Relaxed structures: Pm-3m CsCl(110) on P-4m2 AlInAs2(112) [zincblende (110)]

2 cells of CsCl(110) on 1 of AlInAs2(112), with [1-10] along [1-10]; the film is strained by +1.5% and +1.2% in the plane and −0.9% along its normal. The learned potential PET-MAD placed the film on the substrate, for up to three pairs of terminations. DFT then relaxed up to 6 Å on each side of the interface, with the rest of the substrate held and the rest of the film rigid, and the same atoms of each slab alone.

The interface (11 Al, 22 As, 14 Cl, 14 Cs and 11 In atoms), relaxed in r2SCAN+rVV10:
72
Lattice="5.8546 0 0 0 8.3105 0 0 0 56" pbc="T T F"
As 4.309 1.824 7.093
As 4.106 6.201 7.267
In 5.434 4.046 7.855
Al 5.421 8.14 7.899
In 2.947 1.926 9.37
Al 2.928 6.101 9.424
As 1.459 8.08 9.417
As 1.482 4.103 9.611
As 4.375 6.022 11.458
As 4.35 2.053 11.627
Al 5.842 4.028 11.588
In 5.83 8.201 11.594
Al 2.927 1.97 13.642
As 1.464 3.958 13.553
In 2.927 6.125 13.642
As 1.464 8.292 13.731
As 4.391 1.895 15.63
In 0 4.063 15.719
Al 0 8.218 15.719
As 4.391 6.23 15.808
As 1.464 8.144 17.708
In 2.927 2.001 17.797
Al 2.927 6.156 17.797
As 1.464 4.168 17.886
As 4.391 6.081 19.785
Al 0 4.093 19.874
In 0 8.249 19.874
As 4.391 2.106 19.963
As 1.464 4.019 21.863
As 1.464 0.043 22.041
Al 2.927 2.031 21.952
In 2.927 6.187 21.952
As 4.356 1.941 23.971
In 0.002 4.085 24.04
Al 5.844 8.278 24.004
As 4.402 6.27 24.118
As 1.52 8.188 25.959
Al 2.937 6.167 26.118
In 2.97 2.073 26.22
As 1.453 4.207 26.229
In 5.507 8.19 27.729
Al 5.699 4.199 28.102
As 4.111 6.067 28.258
As 4.399 2.107 28.425
Cl 0.827 4.598 30.138
Cs 3.502 7.792 31.286
Cs 3.629 3.389 31.527
Cl 0.633 1.175 31.828
Cl 3.604 5.535 34.303
Cs 0.683 3.346 34.441
Cl 3.598 1.356 34.538
Cs 0.667 7.582 34.526
Cl 0.677 1.333 37.322
Cs 3.604 3.41 37.322
Cl 0.677 5.488 37.322
Cs 3.604 7.566 37.322
Cl 3.604 1.333 40.191
Cs 0.677 3.41 40.191
Cl 3.604 5.488 40.191
Cs 0.677 7.566 40.191
Cl 0.677 1.333 43.06
Cs 3.604 3.41 43.06
Cl 0.677 5.488 43.06
Cs 3.604 7.566 43.06
Cs 0.685 3.414 45.947
Cs 0.685 7.569 45.947
Cl 3.603 1.331 45.964
Cl 3.603 5.486 45.964
Cl 0.667 1.331 48.791
Cs 3.601 3.41 48.809
Cl 0.667 5.486 48.791
Cs 3.601 7.565 48.809

The strained slab of Pm-3m CsCl(110) alone (14 Cl and 14 Cs atoms), relaxed in r2SCAN+rVV10:
28
Lattice="5.8546 0 0 0 8.3105 0 0 0 30.72" pbc="T T F"
Cs 3.641 3.415 6.742
Cs 3.628 7.575 6.737
Cl 0.698 1.34 6.751
Cl 0.696 5.494 6.756
Cl 3.633 1.333 9.593
Cs 0.711 3.413 9.593
Cl 3.632 5.494 9.588
Cs 0.707 7.567 9.606
Cl 0.71 1.335 12.496
Cs 3.638 3.412 12.496
Cl 0.71 5.49 12.496
Cs 3.638 7.568 12.496
Cl 3.638 1.335 15.365
Cs 0.71 3.412 15.365
Cl 3.638 5.49 15.365
Cs 0.71 7.568 15.365
Cl 0.71 1.335 18.234
Cs 3.638 3.412 18.234
Cl 0.71 5.49 18.234
Cs 3.638 7.568 18.234
Cl 3.637 1.333 21.138
Cs 0.718 3.416 21.121
Cl 3.637 5.488 21.138
Cs 0.718 7.571 21.121
Cl 0.7 1.333 23.965
Cs 3.634 3.412 23.983
Cl 0.7 5.488 23.965
Cs 3.634 7.567 23.983
